Relaxed surfaces of Hf4AuTe8 (P-3m1)

Miller indices refer to the conventional cell with roughly a = 8.0 Å, c = 6.8 Å. A slab's termination, or an adsorbate's site, needn't be the most stable one. Unless it was free, the lattice is the bulk crystal's, which may come from another functional.

A (0001) slab (4 Au, 16 Hf and 32 Te atoms), relaxed in r2SCAN with the first 18 atoms held:
52
Lattice="8.0372 0 0 0 13.9208 0 0 0 28.9191" pbc="T T F"
Te 4.019 2.32 12.713
Te 0 2.361 12.72
Te 1.974 5.78 12.72
Te 6.063 5.78 12.72
Te 0 9.281 12.713
Te 4.019 9.322 12.72
Te 2.045 12.74 12.72
Te 5.992 12.74 12.72
Au 0 0 14.46
Au 4.019 6.96 14.46
Te 2.045 1.181 16.199
Te 5.992 1.181 16.199
Te 0 4.64 16.206
Te 4.019 4.599 16.199
Te 1.974 8.141 16.199
Te 6.063 8.141 16.199
Te 0 11.56 16.199
Te 4.019 11.601 16.206
Au 0 13.779 8.385
Te 0 11.251 9.104
Te 2.154 1.269 9.191
Te 5.883 1.269 9.191
Te 4.019 4.69 9.234
Te 2.047 8.064 9.24
Te 5.99 8.064 9.24
Te 0 4.641 9.256
Te 4.019 11.602 9.255
Hf 4.019 0.014 10.978
Hf 2.05 3.518 10.969
Hf 5.987 3.518 10.969
Hf 0 6.986 10.95
Hf 4.019 6.958 11.033
Hf 2.011 10.379 10.955
Hf 6.026 10.379 10.955
Hf 0 0.04 11.11
Hf 4.019 6.92 17.809
Hf 0 0.002 17.886
Hf 0 6.947 17.941
Hf 1.968 3.442 17.95
Hf 6.069 3.442 17.95
Hf 2.007 10.503 17.964
Hf 6.03 10.503 17.964
Hf 4.019 13.895 17.969
Te 0 2.271 19.685
Te 4.019 2.319 19.663
Te 1.864 5.692 19.728
Te 6.173 5.692 19.728
Te 0 9.28 19.664
Te 1.972 12.817 19.679
Te 6.065 12.817 19.679
Te 4.019 9.631 19.816
Au 4.019 7.102 20.534

A (0001) slab (2 Au, 8 Hf and 16 Te atoms), relaxed in r2SCAN with the first 13 atoms held:
26
Lattice="8.0372 0 0 -4.0186 6.9604 0 0 0 27.1797" pbc="T T F"
Hf 0 0 10.98
Hf 4.019 0 10.98
Hf -2.009 3.48 10.98
Hf 2.009 3.48 10.98
Te 4.019 2.32 12.713
Te 0 2.361 12.72
Te -1.974 5.78 12.72
Te 1.974 5.78 12.72
Au 0 0 14.46
Te 2.045 1.181 16.199
Te 5.992 1.181 16.199
Te 0 4.64 16.206
Te 4.019 4.599 16.199
Au 0 0 8.2
Te 2.165 1.25 9.175
Te 5.872 1.25 9.175
Te 4.019 4.46 9.175
Te 0 4.64 9.238
Hf 0 0 17.892
Hf -1.974 3.501 17.966
Hf 1.974 3.501 17.966
Hf 0 6.92 17.966
Te 4.019 2.32 19.644
Te 0 2.296 19.676
Te -2.03 5.812 19.676
Te 2.03 5.812 19.676

A (01-12) slab (4 Au, 16 Hf and 32 Te atoms), relaxed in r2SCAN with the first 19 atoms held:
52
Lattice="8.0372 0 0 0 15.5636 0 0 0 28.4787" pbc="T T F"
Te 0 7.558 12.141
Te 4.019 7.524 12.166
Te 1.974 14.284 12.67
Te 6.063 14.284 12.67
Hf 2.009 9.337 13.198
Hf 6.028 9.337 13.198
Te 2.045 4.39 13.725
Te 5.992 4.39 13.725
Te 0 11.15 14.229
Te 4.019 11.116 14.254
Hf 0 6.224 14.754
Hf 4.019 6.224 14.754
Au 4.019 14.006 14.754
Te 0 1.299 15.279
Te 4.019 1.332 15.254
Te 2.045 8.058 15.783
Te 5.992 8.058 15.783
Hf 2.009 3.111 16.31
Hf 6.028 3.111 16.31
Te 2.001 1.311 7.508
Te 6.036 1.311 7.508
Hf 0 3.059 8.706
Te 2.071 5.02 8.68
Te 5.966 5.02 8.68
Hf 4.019 2.909 8.759
Te 0 13.729 9.033
Te 4.019 13.719 9.052
Hf 2.005 15.481 10.084
Hf 6.032 15.481 10.084
Au 0 5.539 10.356
Te 2.026 10.634 10.597
Te 6.011 10.634 10.597
Te 0 1.805 11.175
Te 4.019 1.787 11.233
Hf 0 12.377 11.642
Hf 4.019 12.434 11.676
Te 1.945 13.642 16.892
Te 6.092 13.642 16.892
Te 0 4.913 17.348
Te 4.019 4.91 17.346
Au 0 8.903 17.458
Hf 4.019 15.546 17.692
Hf 0 15.555 17.902
Te 4.019 10.623 18.138
Te 2.048 1.738 18.9
Te 5.989 1.738 18.9
Te 0 10.465 19.524
Hf 2.246 12.321 19.491
Hf 5.791 12.321 19.491
Au 4.019 14.423 20.099
Te 0 14.073 20.412
Te 4.019 12.102 21.762
